Relaxed crystal structures

EuMg8Hg23Te32 (P-42m), relaxed in r2SCAN+rVV10:
{"group": "P-42m", "cell": {"a": 13.071, "c": 13.029}, "sites": [["Eu", "1a", 0, 0, 0], ["Hg", "1b", 0.5, 0.5, 0.5], ["Hg", "1c", 0, 0, 0.5], ["Hg", "1d", 0.5, 0.5, 0], ["Hg", "2e", 0.5, 0, 0], ["Hg", "2f", 0.5, 0, 0.5], ["Mg", "4n", 0.2545, 0.2545, 0.0004], ["Mg", "4n", 0.2498, 0.2498, 0.5005], ["Hg", "8o", 0.2544, -0.0013, 0.2533], ["Hg", "8o", 0.25, 0.5001, 0.2507], ["Te", "4n", 0.1383, 0.1383, 0.1338], ["Te", "4n", 0.1262, 0.1262, 0.624], ["Te", "4n", 0.624, 0.624, 0.1253], ["Te", "4n", 0.6264, 0.6264, 0.6233], ["Te", "8o", 0.6258, 0.1268, 0.1236], ["Te", "8o", 0.6248, 0.1271, 0.6218]]}

GdCuMg7Hg23Te32 (Cm), relaxed in r2SCAN+rVV10:
{"group": "Cm", "cell": {"a": 18.408, "b": 18.387, "c": 12.98, "beta": 90.02}, "sites": [["Gd", "2a", 0.002, 0, 0.0022], ["Cu", "2a", 0.2523, 0, -0.0008], ["Mg", "2a", 0.0012, 0, 0.5007], ["Mg", "2a", 0.4983, 0, 0.0011], ["Mg", "2a", 0.4997, 0, 0.5005], ["Mg", "4b", 0.2505, 0.2476, -0.0018], ["Mg", "4b", 0.2504, 0.2492, 0.4997], ["Hg", "2a", 0.2495, 0, 0.5006], ["Hg", "2a", 0.7426, 0, -0.0032], ["Hg", "2a", 0.7486, 0, 0.5005], ["Hg", "4b", -0.001, 0.2541, 0.003], ["Hg", "4b", -0.0017, 0.2503, 0.5], ["Hg", "4b", 0.1273, 0.1234, 0.2496], ["Hg", "4b", 0.3757, 0.1178, 0.244], ["Hg", "4b", 0.6243, 0.1269, 0.2506], ["Hg", "4b", 0.8752, 0.129, 0.2546], ["Hg", "4b", 0.1371, 0.1261, 0.7507], ["Hg", "4b", 0.3698, 0.1227, 0.7565], ["Hg", "4b", 0.6249, 0.1263, 0.7492], ["Hg", "4b", 0.8725, 0.1258, 0.7458], ["Te", "2a", 0.1405, 0, 0.12], ["Te", "2a", 0.621, 0, 0.1266], ["Te", "4b", 0.373, 0.2488, 0.1248], ["Te", "2a", 0.8678, 0, 0.1306], ["Te", "2a", 0.3683, 0, 0.1095], ["Te", "4b", 0.1268, 0.2492, 0.123], ["Te", "2a", 0.1241, 0, 0.6257], ["Te", "2a", 0.6233, 0, 0.6246], ["Te", "4b", 0.3729, 0.2471, 0.6252], ["Te", "2a", 0.8764, 0, 0.6223], ["Te", "2a", 0.3761, 0, 0.6245], ["Te", "4b", 0.1264, 0.2493, 0.6221], ["Te", "4b", 0.0019, 0.1307, 0.8677], ["Te", "4b", 0.5001, 0.1225, 0.8749], ["Te", "4b", 0.75, 0.1273, 0.8763], ["Te", "4b", 0.2511, 0.1168, 0.8903], ["Te", "4b", 0.0017, 0.1234, 0.376], ["Te", "4b", 0.4989, 0.1234, 0.3755], ["Te", "4b", 0.7493, 0.1267, 0.3775], ["Te", "4b", 0.2521, 0.1259, 0.3757]]}

GdMg7Hg24SbTe31 (R3m), relaxed in r2SCAN+rVV10:
{"group": "R3m", "cell": {"a": 18.426, "c": 22.312}, "sites": [["Gd", "3a", 0, 0, -0.1166], ["Sb", "3a", 0, 0, 0.0889], ["Mg", "3a", 0, 0, 0.4985], ["Mg", "9b", -0.1702, 0.1702, 0.1654], ["Mg", "9b", 0.1676, -0.1676, 0.3254], ["Hg", "9b", 0.0667, -0.0667, 0.1636], ["Hg", "9b", -0.1001, 0.1001, -0.1585], ["Hg", "9b", -0.0824, 0.0824, 0.3321], ["Hg", "9b", -0.2511, 0.2511, 0.002], ["Hg", "18c", 0.2479, 0.2517, 0.0058], ["Hg", "18c", 0.0835, 0.4118, 0.1668], ["Te", "3a", 0, 0, 0.6235], ["Te", "9b", -0.1668, 0.1668, 0.2906], ["Te", "9b", 0.1592, -0.1592, 0.4502], ["Te", "9b", -0.0795, 0.0795, -0.0372], ["Te", "9b", -0.2543, 0.2543, 0.1306], ["Te", "9b", 0.0839, -0.0839, 0.2883], ["Te", "9b", -0.0826, 0.0826, 0.4588], ["Te", "18c", -0.245, -0.2481, 0.1303], ["Te", "18c", -0.4174, -0.0815, 0.2934]]}

GdAgMg8Hg22Te32 (P-42m), relaxed in r2SCAN+rVV10:
{"group": "P-42m", "cell": {"a": 13.041, "c": 13.003}, "sites": [["Gd", "1a", 0, 0, 0], ["Hg", "1b", 0.5, 0.5, 0.5], ["Ag", "1c", 0, 0, 0.5], ["Hg", "1d", 0.5, 0.5, 0], ["Hg", "2e", 0.5, 0, 0], ["Hg", "2f", 0.5, 0, 0.5], ["Mg", "4n", 0.2509, 0.2509, 0.0031], ["Mg", "4n", 0.2496, 0.2496, 0.5002], ["Hg", "8o", 0.2542, -0.0097, 0.2581], ["Hg", "8o", 0.2502, 0.501, 0.2499], ["Te", "4n", 0.1307, 0.1307, 0.1335], ["Te", "4n", 0.1244, 0.1244, 0.6174], ["Te", "4n", 0.6253, 0.6253, 0.1247], ["Te", "4n", 0.6264, 0.6264, 0.623], ["Te", "8o", 0.6263, 0.1274, 0.1217], ["Te", "8o", 0.6254, 0.1266, 0.624]]}

GdMg7Hg24PTe31 (R3m), relaxed in r2SCAN+rVV10:
{"group": "R3m", "cell": {"a": 18.396, "c": 22.495}, "sites": [["Gd", "3a", 0, 0, 0.0027], ["P", "3a", 0, 0, 0.1229], ["Mg", "3a", 0, 0, 0.4999], ["Mg", "9b", -0.1665, 0.1665, 0.1664], ["Mg", "9b", 0.1659, -0.1659, 0.3321], ["Hg", "9b", 0.0722, -0.0722, 0.1632], ["Hg", "9b", -0.0847, 0.0847, -0.1694], ["Hg", "9b", -0.0822, 0.0822, 0.3326], ["Hg", "9b", -0.2502, 0.2502, 0.0006], ["Hg", "18c", 0.2536, 0.2564, 0.0044], ["Hg", "18c", 0.0834, 0.4152, 0.1666], ["Te", "3a", 0, 0, 0.6238], ["Te", "9b", -0.1664, 0.1664, 0.2907], ["Te", "9b", 0.1653, -0.1653, 0.4561], ["Te", "9b", -0.0882, 0.0882, -0.0424], ["Te", "9b", -0.2491, 0.2491, 0.1262], ["Te", "9b", 0.084, -0.084, 0.2893], ["Te", "9b", -0.0824, 0.0824, 0.4585], ["Te", "18c", -0.2465, -0.2466, 0.1285], ["Te", "18c", -0.4163, -0.0852, 0.2924]]}

MgHg3Te4 (P-43m), relaxed in r2SCANh:
{"group": "P-43m", "cell": {"a": 6.525}, "sites": [["Mg", "1a", 0, 0, 0], ["Hg", "3c", 0, 0.5, 0.5], ["Te", "4e", 0.2473, 0.2473, 0.2473]]}

GdAgMg8Hg22Te32 (Cm), relaxed in r2SCAN+rVV10:
{"group": "Cm", "cell": {"a": 18.322, "b": 18.412, "c": 12.927, "beta": 89.85}, "sites": [["Gd", "2a", 0.1131, 0, -0.1132], ["Ag", "2a", 0.2524, 0, 0.0199], ["Mg", "2a", 0.0039, 0, 0.5035], ["Hg", "2a", 0.5101, 0, 0.003], ["Hg", "2a", 0.5061, 0, 0.4981], ["Hg", "4b", 0.2529, 0.2469, 0.0048], ["Hg", "4b", 0.2652, 0.248, 0.4893], ["Mg", "2a", 0.2452, 0, 0.5079], ["Mg", "2a", 0.7591, 0, 0.0064], ["Mg", "2a", 0.7506, 0, 0.5], ["Mg", "4b", -0.002, 0.2489, 0.0007], ["Mg", "4b", -0.0004, 0.2482, 0.4983], ["Hg", "4b", 0.1182, 0.1244, 0.2493], ["Hg", "4b", 0.3723, 0.1206, 0.249], ["Hg", "4b", 0.6229, 0.1272, 0.2522], ["Hg", "4b", 0.8713, 0.1112, 0.237], ["Hg", "4b", 0.1166, 0.1511, 0.7473], ["Hg", "4b", 0.3699, 0.1196, 0.7522], ["Hg", "4b", 0.6222, 0.1251, 0.7545], ["Hg", "4b", 0.8698, 0.1225, 0.7507], ["Te", "2a", 0.1196, 0, 0.1218], ["Te", "2a", 0.6334, 0, 0.1288], ["Te", "4b", 0.3765, 0.2506, 0.1302], ["Te", "2a", 0.8949, 0, 0.0989], ["Te", "2a", 0.3802, 0, 0.1208], ["Te", "4b", 0.1226, 0.2494, 0.1234], ["Te", "2a", 0.1231, 0, 0.6394], ["Te", "2a", 0.6282, 0, 0.6276], ["Te", "4b", 0.3797, 0.249, 0.6312], ["Te", "2a", 0.8758, 0, 0.6211], ["Te", "2a", 0.3744, 0, 0.6193], ["Te", "4b", 0.1297, 0.26, 0.6085], ["Te", "4b", -0.0021, 0.1215, 0.8816], ["Te", "4b", 0.4965, 0.1263, 0.8784], ["Te", "4b", 0.7479, 0.1247, 0.8814], ["Te", "4b", 0.243, 0.1203, 0.878], ["Te", "4b", -0.0053, 0.1231, 0.3796], ["Te", "4b", 0.4977, 0.1268, 0.3778], ["Te", "4b", 0.7515, 0.1228, 0.3737], ["Te", "4b", 0.2463, 0.1204, 0.3755]]}
